Relaxed structures: amorphous In70Ga30 oxide

A learned potential made each cell by melting and quenching, and DFT then relaxed it at 0 K.

A cell of the glass, with its volume free (Ga12In28O60), relaxed in r2SCAN+rVV10:
100
Lattice="10.9595 0 0 0 10.9595 0 0 0 10.9595" pbc="T T T"
O 10.223 4.391 0.023
O 6.461 2.222 0.195
O 1.52 0.577 0.298
O 3.971 9.113 0.377
O 9.341 1.585 0.733
In 9.533 6.393 0.701
In 6.301 8.844 0.961
O 8.417 8.103 1.056
Ga 0.254 9.095 1.214
O 0.433 7.252 1.283
O 4.081 1.047 1.536
O 1.924 3.405 1.711
In 6.429 5.436 1.753
In 9.345 3.417 1.868
O 5.222 7.195 1.949
O 4.881 4.036 1.958
In 3.199 8.021 2.002
In 2.073 1.292 2.178
In 5.889 2.089 2.206
O 1.718 9.546 2.24
Ga 9.295 0.632 2.349
O 9.996 9.898 2.444
O 9.708 5.344 2.53
Ga 3.253 4.389 2.628
O 7.405 3.757 2.726
O 2.602 6.115 2.739
O 10.533 1.967 2.974
O 7.639 0.947 3.062
In 0.57 6.067 3.115
O 6.767 9.39 3.129
O 7.439 6.592 3.304
In 8.674 8.364 3.253
O 3.843 8.846 3.759
O 5.198 1.148 4.094
O 10.84 7.822 4.095
In 5.612 7.856 4.12
O 1.972 0.778 4.157
In 0.871 9.782 4.153
O 3.331 3.848 4.408
Ga 6.7 10.905 4.386
O 0.489 4.54 4.606
In 7.529 4.975 4.67
In 3.715 10.576 4.94
In 10.92 1.899 5.014
O 10.328 10.835 5.024
O 9.035 3.64 5.444
O 8.586 8.721 5.399
In 4.656 2.7 5.504
O 6.071 6.492 5.571
O 5.595 9.687 5.622
O 2.124 9.475 5.844
O 6.388 3.631 5.851
In 2.103 4.617 5.915
Ga 10.259 7.711 5.854
O 9.065 6.283 5.963
O 7.389 0.535 6.079
Ga 10.266 4.9 6.06
O 0.862 6.33 6.532
O 4.03 1.021 6.584
O 1.116 2.737 6.608
O 9.752 1.575 6.817
In 7.362 7.475 6.823
In 9.196 10.435 6.787
In 7.777 2.488 6.855
O 3.495 3.823 7.258
O 10.64 8.795 7.305
Ga 1.485 9.34 7.532
In 5.869 10.71 7.501
In 2.532 1.738 7.871
O 10.513 4.592 7.923
Ga 10.506 2.702 8.033
O 7.624 9.23 7.959
O 7.382 5.821 8.14
O 4.554 6.527 8.366
O 1.488 10.94 8.418
O 6.378 1.624 8.454
Ga 3.686 4.959 8.702
In 0.679 6.57 8.662
O 8.684 2.896 8.818
O 2.088 8.095 8.757
O 4.372 10.244 8.857
O 9.458 0.096 9.009
In 8.86 4.908 9.271
O 0.674 2.201 9.373
In 4.117 8.265 9.374
Ga 6.175 6.028 9.509
O 2.04 5.144 9.554
O 9.762 6.932 9.559
O 3.588 2.072 9.665
Ga 5.367 2.597 9.744
O 5.135 4.427 9.744
Ga 0.26 0.271 9.845
In 8.745 9.039 9.853
In 7.991 1.221 10.112
O 6.091 7.763 10.107
O 10.762 9.499 10.488
In 3.557 0.155 10.678
In 1.22 3.637 10.752
O 7.295 10.291 10.78
O 7.526 5.439 10.929
